FrRb4H5 (Immm)

The starting structure is a guess, made by putting other elements into another crystal's structure, with its cell estimated from like compounds, by learned potentials and a fit to DFT's volumes.

Method
Our DFT code relaxed the cell in HSE06, with our DFT code's soft PAW datasets, plane waves to 480 eV, Gaussian smearing of 0.02 eV. A copy was also relaxed with r2SCAN (our DFT code) and the machine-learned potential PET-MAD-S 1.6.

Computing times, on virtual CPUs of a shared Intel Xeon server
Method | k-points | One run
HSE06 (our DFT code) | 6×6×6 | 64 s on 8 CPUs
r2SCAN (our DFT code) | 6×6×6 | 74 s on 2 CPUs
rSCAN (VASP) | 6×6×6 | not given
MVS (VASP) | 6×6×6 | not given
HISS (our DFT code) | 3×3×3 | 99 s on 1 CPU
PET-MAD-S 1.6 | n/a | under 1 s on 1 CPU
One run is the wall time to compute the 10-atom cell from scratch, at fixed geometry with those k-points, plus any analysis of its bands, orbitals and charges, which differs between methods.

Properties
Property | HSE06 | r2SCAN | PET-MAD-S 1.6
Band gap (eV) | 3.52 | 2.93 | n/a
Formation energy (eV/atom) | −0.161 | −0.239 | −0.201
Volume per atom (Å³) | 28.90 | 28.61 | 28.85
Bulk modulus (GPa) | n/a | n/a | 12
Harmonic-mean electron mass (m_e) | n/a | 0.564 | n/a
Shear modulus (GPa) | n/a | n/a | 8

Stability
At 0 K, PBEsol in our DFT code finds no imaginary vibration at the zone centre.

Structure
The crystal is orthorhombic (Immm). Its primitive cell in POSCAR format:
FrRb4H5
1.0
-4.3218 0 0
0 6.1665 0
2.1609 -3.0832 -10.8435
H Rb Fr
5 4 1
Direct
0 0.5 0
0.3909 0.8909 0.7818
0.6091 0.1091 0.2182
0.1983 0.6983 0.3965
0.8017 0.3017 0.6035
0.7972 0.7972 0.5943
0.2028 0.2028 0.4057
0.6026 0.6026 0.2052
0.3974 0.3974 0.7948
0 0 0

Fr has 6 H at 3.08 to 3.20 Å; Rb has 6 H at 2.97 to 3.10 Å.